Relaxed structures from a DFT study of these cases:
- H2 adsorbed on a full inhibitor layer of butanal (bound by butanal + H* → C4H9O*; 3.0 per nm²) on hydroxylated monoclinic ZrO2(-111), with 4.5 bridging OH per nm²
- the reaction C4H9O2* + H2 → C4H10O2 + H* at a full inhibitor layer of butanal (bound by butanal + H* → C4H9O*; 3.0 per nm²) on hydroxylated monoclinic ZrO2(-111), with 4.5 bridging OH per nm²

They can include metastable forms and reference structures, such as a clean host or a free molecule. Learned potentials proposed many of the starting structures, and made any amorphous part.

A slab (C12H36O80Zr36), relaxed in r2SCAN+rVV10 with the first 45 atoms held:
164
Lattice="11.9703 0 0 -4.9808 11.1149 0 0 0 30" pbc="T T F"
H 0.136 2.003 6.001
H 6.455 5.707 6.001
H 0.808 9.414 6
H 7.439 2.711 6.131
H 1.79 6.416 6.131
H -3.862 10.115 6.135
O -0.314 2.757 6.399
O 6.005 6.461 6.4
O 0.357 10.167 6.4
O 7.946 3.331 6.665
O 2.297 7.037 6.664
O -3.355 10.739 6.665
O 10.665 0.424 7.316
O 5.014 4.129 7.315
O -0.636 7.834 7.316
O 4.149 0.677 7.63
O 8.146 0.699 7.563
Zr 9.684 2.355 7.648
O -1.501 4.382 7.631
O 2.496 4.404 7.561
Zr 4.033 6.059 7.648
O -3.155 8.109 7.562
O 4.819 8.087 7.63
Zr -1.617 9.764 7.648
Zr 3.741 2.632 8.046
Zr -1.91 6.337 8.046
Zr 4.411 10.042 8.046
Zr 6.226 0.108 8.101
Zr 0.575 3.813 8.1
Zr 6.894 7.518 8.101
O 1.751 2.014 8.175
O 8.07 5.719 8.178
O 2.42 9.424 8.178
Zr 0.501 0.4 8.405
Zr 6.821 4.106 8.405
Zr 1.17 7.811 8.405
O 5.89 2.14 8.743
O 0.24 5.845 8.743
O 6.559 9.55 8.743
O -0.659 2.231 9.026
O 5.661 5.936 9.027
O 0.01 9.641 9.027
O 8.57 3.07 9.241
O 2.919 6.775 9.241
O -2.731 10.48 9.241
O 3.794 3.019 9.99
O -1.844 6.738 9.976
O 4.476 10.449 9.984
O 6.674 0.189 10.312
O 1.037 3.888 10.316
O 7.35 7.601 10.302
O 0.251 0.328 10.54
O 6.56 4.023 10.538
O 0.912 7.724 10.544
Zr -0.087 5.729 10.841
Zr 6.225 9.45 10.849
Zr 5.541 2.04 10.872
O 4.241 0.458 11.04
O -1.405 4.164 11.007
O 4.916 7.883 10.995
Zr 6.04 6.037 11.144
Zr -0.265 2.337 11.156
Zr 2.969 7.272 11.248
Zr 0.41 9.743 11.169
Zr 8.618 3.55 11.255
Zr -2.679 10.961 11.273
O 4.1 5.441 11.435
O 9.762 1.741 11.456
O -1.543 9.139 11.46
Zr 8.42 0.161 11.581
Zr 2.798 3.852 11.607
Zr -2.884 7.579 11.558
O 1.793 1.859 11.915
O 8.104 5.582 11.863
O 2.482 9.291 11.868
O 7.311 1.992 12.064
O 1.661 5.691 12.085
O -3.996 9.415 12.07
O -1.169 6.538 12.418
O 4.515 2.892 12.47
O 5.22 10.327 12.451
O -0.145 2.903 13.182
O 6.119 6.596 13.157
O 0.527 10.285 13.168
O 8.975 3.676 13.444
O 3.363 7.391 13.382
O -2.332 11.084 13.505
O 8.12 0.071 13.693
O 2.484 3.784 13.733
O -3.211 7.478 13.672
O 6.536 3.942 14.044
Zr 7.846 5.488 13.991
O 0.869 7.621 13.971
Zr 1.55 1.792 14.071
Zr 2.223 9.163 14.054
O 0.261 0.198 14.292
Zr 7.711 2.097 14.31
Zr 2.08 5.847 14.277
Zr -1.077 7.031 14.33
Zr -3.569 9.469 14.356
Zr 5.245 10.751 14.391
Zr 4.571 3.344 14.48
O 5.756 1.511 14.646
Zr -1.268 3.651 14.682
Zr 5.02 7.325 14.676
O 6.45 8.901 14.718
Zr -0.562 11.026 14.709
O 0.176 5.285 14.838
O -1.47 8.998 14.777
O 9.77 1.665 14.869
O 4.118 5.371 14.923
O -2.353 5.487 15.093
O 4.03 9.207 15.122
O 3.295 1.769 15.198
O 0.392 2.564 15.746
H 2.536 7.129 15.745
O 1.13 10.017 15.693
O 6.672 6.251 15.767
O 7.738 2.729 16.281
H 7.216 6.806 16.339
H 5.893 4.678 16.42
O -3.399 9.732 16.425
H 1.1 9.57 16.542
O 5.615 3.751 16.588
H 6.522 10.927 16.77
O -1.397 10.81 16.913
H 3.073 0.517 16.998
C -0.003 2.771 17.049
H 9.925 2.759 17.046
O -1.326 3.414 16.968
H -1.641 8.828 16.95
H 10.063 0.814 17.072
H 5.572 1.308 17.206
C 6.763 3.067 17.187
C -2.294 9.668 17.209
C 10.977 0.412 17.523
H 0.62 3.545 17.514
H 7.832 0.519 17.649
H -2.634 6.918 17.582
C -0.064 1.551 17.947
C 6.191 1.863 17.914
H 7.182 3.79 17.906
H 0.959 1.174 18.046
H 5.015 9.782 18.355
C 7.255 0.936 18.479
H 7.573 8.434 18.474
H 5.531 2.226 18.709
C -2.756 7.052 18.66
C -2.621 9.614 18.687
H 0.928 10.373 18.711
C 5.609 10.633 18.694
H -0.355 1.915 18.94
H 8.636 6.199 19.02
C -3.447 8.367 19.012
H -3.172 10.514 18.976
H 7.961 1.509 19.095
H -1.761 6.99 19.11
H 6.491 10.246 19.206
H -1.683 9.604 19.251
C 1.667 10.922 19.301
H 9.996 0.072 19.425
H 2.426 10.214 19.641
H -3.691 8.376 20.078
H 6.128 0.193 20.181

A molecule (C4H10O2), relaxed in r2SCAN+rVV10:
16
C4H10O2
O -2.154 0.636 -1.436
H -0.048 2.022 -1.417
C 1.153 -0.688 1.898
C 0.894 -0.471 0.414
C -0.517 0.03 0.142
C -0.801 0.248 -1.329
O 0.049 1.206 -1.922
H 0.461 -1.422 2.316
H 1.023 0.241 2.458
H 2.168 -1.045 2.079
H 1.616 0.241 0.006
H 1.053 -1.409 -0.129
H -0.696 0.979 0.664
H -1.254 -0.679 0.529
H -0.612 -0.667 -1.904
H -2.337 0.779 -2.37
